Relaxed crystal structures

Hf2ZrSi2 (Pmc21), relaxed in r2SCAN:
{"group": "Pmc2_1", "cell": {"a": 3.685, "b": 7.029, "c": 7.028}, "sites": [["Hf", "2b", 0.5, 0.7503, 0], ["Hf", "2a", 0, 0.9236, 0.6727], ["Zr", "2a", 0, 0.5772, 0.3262], ["Si", "2b", 0.5, 0.1246, 0.8761], ["Si", "2b", 0.5, 0.3717, 0.1233]]}

HfZrSb (Cmce), no spin, relaxed in r2SCAN:
{"group": "Cmce", "cell": {"a": 15.833, "b": 5.821, "c": 5.817}, "sites": [["Hf", "8f", 0, 0.285, 0.2148], ["Zr", "8d", 0.3233, 0, 0], ["Sb", "8d", 0.1365, 0, 0]]}
